Relaxed structures: Re(0001) on Ta-ended TaN(10−11) (tungsten carbide structure)

The metal film is strained to fit the substrate, and the learned potential PET-MAD placed it. DFT then relaxed the substrate's upper half and the film's two nearest planes, with the rest of the film rigid.

The interface (40 N, 56 Re and 40 Ta atoms), relaxed in r2SCAN+rVV10:
136
Lattice="-5.0826 8.2117 0 -9.2614 -2.7372 0 0 0 28.0143" pbc="T T F"
N -7.257 -0.37 5.5
N -3.148 -0.37 5.5
N -10.32 2.368 5.5
N -6.212 2.367 5.5
N -2.104 2.368 5.5
N -13.384 5.105 5.5
N -9.276 5.105 5.5
N -5.167 5.105 5.5
Ta -9.128 -1.223 5.764
Ta -5.02 -1.223 5.764
Ta -8.084 1.514 5.764
Ta -3.975 1.514 5.764
Ta -11.147 4.251 5.764
Ta -7.039 4.251 5.764
Ta -2.931 4.251 5.764
Ta -5.994 6.989 5.764
N -9.159 0.358 7.324
N -5.051 0.358 7.324
N -0.943 0.358 7.324
N -12.223 3.095 7.324
N -8.115 3.095 7.324
N -4.006 3.095 7.324
N -11.178 5.832 7.324
N -7.07 5.832 7.324
Ta -7.112 -0.423 7.636
Ta -3.003 -0.423 7.636
Ta -10.175 2.314 7.636
Ta -6.067 2.314 7.636
Ta -1.959 2.314 7.636
Ta -13.239 5.051 7.636
Ta -9.131 5.051 7.636
Ta -5.022 5.051 7.636
N -8.111 -1.608 9.235
N -11.175 1.129 9.235
N -7.066 1.129 9.235
N -2.958 1.129 9.235
N -10.13 3.866 9.235
N -6.022 3.866 9.235
N -9.085 6.603 9.235
N -4.977 6.603 9.235
Ta -9.118 0.34 9.549
Ta -12.181 3.086 9.55
Ta -8.074 3.083 9.543
Ta -3.963 3.079 9.544
Ta -5.005 0.338 9.558
Ta -0.899 0.341 9.561
Ta -11.133 5.818 9.557
Ta -7.029 5.825 9.552
N -6.001 -0.851 11.137
N -10.111 -0.847 11.134
N -9.067 1.897 11.112
N -4.956 1.891 11.121
N -12.124 4.632 11.148
N -8.022 4.639 11.127
N -3.913 4.637 11.113
N -6.973 7.369 11.155
Ta -5.975 3.857 11.438
Ta -8.061 -1.63 11.484
Ta -11.132 1.121 11.451
Ta -7.029 1.12 11.451
Ta -2.918 1.119 11.48
Ta -10.067 3.853 11.472
Ta -9.033 6.582 11.498
Ta -4.92 6.587 11.492
N -11.056 2.639 12.924
N -6.952 2.658 12.885
N -2.847 2.663 12.91
N -9.968 5.385 12.947
N -5.895 5.376 12.916
N -8.022 -0.069 12.957
N -14.091 5.404 13.039
N -3.91 -0.074 13.091
Ta -10.087 -0.842 13.415
Ta -6.003 -0.784 13.429
Ta -9.044 1.859 13.407
Ta -4.975 1.877 13.399
Ta -12.023 4.627 13.434
Ta -7.912 4.585 13.426
Ta -3.887 4.563 13.403
Ta -6.929 7.435 13.442
Re -3.882 -0.101 15.546
Re -13.639 5.372 15.577
Re -8.506 -0.094 15.703
Re -10.871 1.206 15.796
Re -6.27 1.191 15.79
Re -8.566 2.701 15.85
Re -3.911 2.665 15.785
Re -6.253 3.945 15.794
Re -8.873 5.406 15.839
Re -6.225 -1.639 15.885
Re -1.665 1.173 15.853
Re -11.004 3.898 15.867
Re -4.025 5.444 15.87
Re -6.512 6.564 15.892
Re -7.715 -1.44 17.947
Re -10.099 -0.106 17.913
Re -5.381 -0.107 17.896
Re -5.534 2.62 17.929
Re -8.081 6.803 17.942
Re -0.675 -0.107 17.95
Re -7.819 1.253 17.981
Re -3.135 1.265 17.987
Re -10.201 2.614 17.982
Re -7.93 4.039 17.964
Re -3.245 4.012 17.97
Re -12.634 4.06 17.958
Re -10.34 5.368 18.031
Re -5.638 5.354 18.019
Re -6.112 -1.486 20.252
Re -8.524 -0.118 20.252
Re -3.829 -0.117 20.252
Re -10.937 1.251 20.252
Re -6.241 1.251 20.252
Re -1.546 1.251 20.252
Re -8.654 2.62 20.252
Re -3.958 2.62 20.252
Re -11.066 3.988 20.252
Re -6.37 3.988 20.252
Re -13.478 5.357 20.252
Re -8.783 5.357 20.252
Re -4.087 5.357 20.252
Re -6.5 6.726 20.252
Re -7.677 -1.486 22.477
Re -10.09 -0.118 22.477
Re -5.394 -0.118 22.477
Re -0.699 -0.118 22.477
Re -7.807 1.251 22.477
Re -3.111 1.251 22.477
Re -10.219 2.62 22.477
Re -5.523 2.62 22.477
Re -12.631 3.988 22.477
Re -7.936 3.988 22.477
Re -3.24 3.988 22.477
Re -10.348 5.357 22.477
Re -5.653 5.357 22.477
Re -8.065 6.726 22.477

The substrate's slab alone (40 N and 40 Ta atoms), relaxed in r2SCAN+rVV10:
80
Lattice="-5.0826 8.2117 0 -9.2614 -2.7372 0 0 0 28.0143" pbc="T T F"
N -7.257 -0.37 5.5
N -3.148 -0.37 5.5
N -10.32 2.368 5.5
N -6.212 2.367 5.5
N -2.104 2.368 5.5
N -13.384 5.105 5.5
N -9.276 5.105 5.5
N -5.167 5.105 5.5
Ta -9.128 -1.223 5.764
Ta -5.02 -1.223 5.764
Ta -8.084 1.514 5.764
Ta -3.975 1.514 5.764
Ta -11.147 4.251 5.764
Ta -7.039 4.251 5.764
Ta -2.931 4.251 5.764
Ta -5.994 6.989 5.764
N -9.159 0.358 7.324
N -5.051 0.358 7.324
N -0.943 0.358 7.324
N -12.223 3.095 7.324
N -8.115 3.095 7.324
N -4.006 3.095 7.324
N -11.178 5.832 7.324
N -7.07 5.832 7.324
Ta -7.112 -0.423 7.636
Ta -3.003 -0.423 7.636
Ta -10.175 2.314 7.636
Ta -6.067 2.314 7.636
Ta -1.959 2.314 7.636
Ta -13.239 5.051 7.636
Ta -9.131 5.051 7.636
Ta -5.022 5.051 7.636
N -8.111 -1.608 9.235
N -11.175 1.129 9.235
N -7.066 1.129 9.235
N -2.958 1.129 9.235
N -10.13 3.866 9.235
N -6.022 3.866 9.235
N -9.085 6.603 9.235
N -4.977 6.603 9.235
Ta -9.12 0.345 9.552
Ta -5.012 0.345 9.552
Ta -0.904 0.345 9.552
Ta -12.184 3.082 9.552
Ta -8.076 3.082 9.552
Ta -3.967 3.082 9.552
Ta -11.139 5.819 9.552
Ta -7.031 5.819 9.552
N -10.114 -0.843 11.167
N -6.006 -0.843 11.167
N -9.07 1.894 11.167
N -4.961 1.894 11.167
N -12.133 4.631 11.167
N -8.025 4.631 11.167
N -3.917 4.631 11.167
N -6.98 7.369 11.167
Ta -8.071 -1.623 11.458
Ta -11.134 1.114 11.458
Ta -7.026 1.114 11.458
Ta -2.918 1.114 11.458
Ta -10.09 3.852 11.458
Ta -5.981 3.852 11.458
Ta -9.045 6.589 11.458
Ta -4.936 6.589 11.458
N -7.985 -0.087 12.994
N -3.877 -0.087 12.994
N -11.049 2.65 12.994
N -6.94 2.65 12.994
N -2.832 2.65 12.994
N -14.112 5.387 12.994
N -10.004 5.387 12.994
N -5.896 5.387 12.994
Ta -10.094 -0.85 13.331
Ta -5.986 -0.85 13.331
Ta -9.05 1.887 13.331
Ta -4.941 1.887 13.331
Ta -12.113 4.624 13.331
Ta -8.005 4.624 13.331
Ta -3.897 4.624 13.331
Ta -6.96 7.361 13.331

The strained film alone (56 Re atoms), relaxed in r2SCAN+rVV10:
56
Lattice="-5.0826 8.2117 0 -9.2614 -2.7372 0 0 0 28.0143" pbc="T T F"
Re -6.112 -1.625 15.574
Re -8.524 -0.256 15.574
Re -3.829 -0.256 15.574
Re -10.936 1.112 15.574
Re -6.241 1.112 15.574
Re -1.546 1.112 15.574
Re -8.653 2.481 15.574
Re -3.958 2.481 15.574
Re -11.065 3.85 15.574
Re -6.37 3.85 15.574
Re -13.477 5.218 15.574
Re -8.782 5.218 15.574
Re -4.087 5.218 15.574
Re -6.499 6.587 15.574
Re -7.679 -1.612 17.687
Re -10.092 -0.243 17.687
Re -5.396 -0.243 17.687
Re -7.808 1.126 17.687
Re -3.113 1.126 17.687
Re -10.221 2.494 17.687
Re -5.525 2.494 17.687
Re -12.633 3.863 17.687
Re -7.938 3.863 17.687
Re -3.242 3.863 17.687
Re -10.35 5.231 17.687
Re -5.655 5.231 17.687
Re -8.067 6.6 17.687
Re -5.784 7.969 17.687
Re -6.12 -1.625 19.995
Re -8.532 -0.257 19.995
Re -3.837 -0.257 19.995
Re -10.944 1.112 19.995
Re -6.249 1.112 19.995
Re -1.554 1.112 19.995
Re -8.661 2.48 19.995
Re -3.966 2.48 19.995
Re -11.073 3.849 19.995
Re -6.378 3.849 19.995
Re -13.486 5.218 19.995
Re -8.79 5.218 19.995
Re -4.095 5.218 19.995
Re -6.507 6.586 19.995
Re -7.685 -1.626 22.22
Re -10.097 -0.257 22.22
Re -5.402 -0.257 22.22
Re -7.814 1.112 22.22
Re -3.119 1.112 22.22
Re -10.227 2.48 22.22
Re -5.531 2.48 22.22
Re -12.639 3.849 22.22
Re -7.943 3.849 22.22
Re -3.248 3.849 22.22
Re -10.356 5.218 22.22
Re -5.66 5.218 22.22
Re -8.073 6.586 22.22
Re -5.789 7.955 22.22
